Relaxed surfaces of V2NH (P-3m1)

Miller indices refer to the conventional cell with roughly a = 2.9 Å, c = 4.5 Å. A slab's termination, or an adsorbate's site, needn't be the most stable one. Unless it was free, the lattice is the bulk crystal's, which may come from another functional.

A (01-11) slab (14 H, 14 N and 28 V atoms), relaxed in PBEsol:
56
Lattice="2.8424 0 0 0 10.3752 0 0 0 29.7276" pbc="T T F"
H 0 2.138 7.633
H 0 7.913 7.557
N 1.421 5.11 8.261
V 0 3.778 8.381
V 1.421 8.893 8.394
N 0 10.213 8.369
V 1.421 1.234 8.585
V 0 6.436 8.592
H 1.421 3.187 9.527
V 1.421 4.995 10.361
V 0 10.155 10.402
N 1.421 1.16 10.497
N 0 6.401 10.479
V 0 2.532 10.721
V 1.421 7.768 10.678
H 0 4.367 11.633
H 1.421 9.528 11.622
V 1.421 0.962 12.51
V 0 6.156 12.487
N 0 2.326 12.704
N 1.421 7.517 12.678
V 1.421 3.69 12.886
V 0 8.876 12.889
H 0 0.335 13.801
H 1.421 5.525 13.778
V 0 2.129 14.69
V 1.421 7.318 14.678
N 1.421 3.504 14.864
N 0 8.692 14.864
V 0 4.88 15.037
V 1.421 10.065 15.05
H 1.421 1.484 15.95
H 0 6.673 15.927
V 1.421 3.318 16.842
V 0 8.507 16.839
N 0 4.682 17.024
N 1.421 9.866 17.049
V 0 0.852 17.24
V 1.421 6.046 17.218
H 0 2.641 18.095
H 1.421 7.856 18.106
V 0 4.477 19.007
V 1.421 9.616 19.05
N 0 0.607 19.248
N 1.421 5.848 19.231
V 0 7.229 19.325
V 1.421 2.013 19.366
H 1.421 3.821 20.2
V 0 0.572 21.136
V 1.421 5.775 21.142
V 0 3.231 21.346
V 1.421 8.49 21.334
N 0 7.171 21.358
N 1.421 1.899 21.466
H 0 4.87 22.094
H 0 9.471 22.171

A (01-11) slab (7 H, 7 N and 14 V atoms), relaxed in PBEsol with the first 12 atoms held:
28
Lattice="2.8424 0 0 -1.4212 5.1876 0 0 0 28.8357" pbc="T T F"
V 1.421 0.962 11.614
N 0 2.336 11.805
V 1.421 3.71 11.997
H 0 0.326 12.889
V 0 2.13 13.78
N 1.421 3.504 13.972
V 0 4.878 14.163
H 1.421 1.494 15.055
V 1.421 3.298 15.947
N 0 4.672 16.139
V 0 0.858 16.33
H 0 2.662 17.222
H 1.421 2.69 6.712
N 1.421 5.034 7.447
V 0 3.699 7.51
V 1.421 1.192 7.732
V 1.421 4.981 9.51
N 1.421 1.198 9.615
V 0 2.568 9.808
H 0 4.355 10.733
V 0 4.454 18.117
N 0 0.637 18.352
V 1.421 2.015 18.475
H 1.421 3.821 19.336
V 0 0.508 20.272
N 1.421 1.881 20.549
V -0.001 3.194 20.459
H 0 4.796 21.242
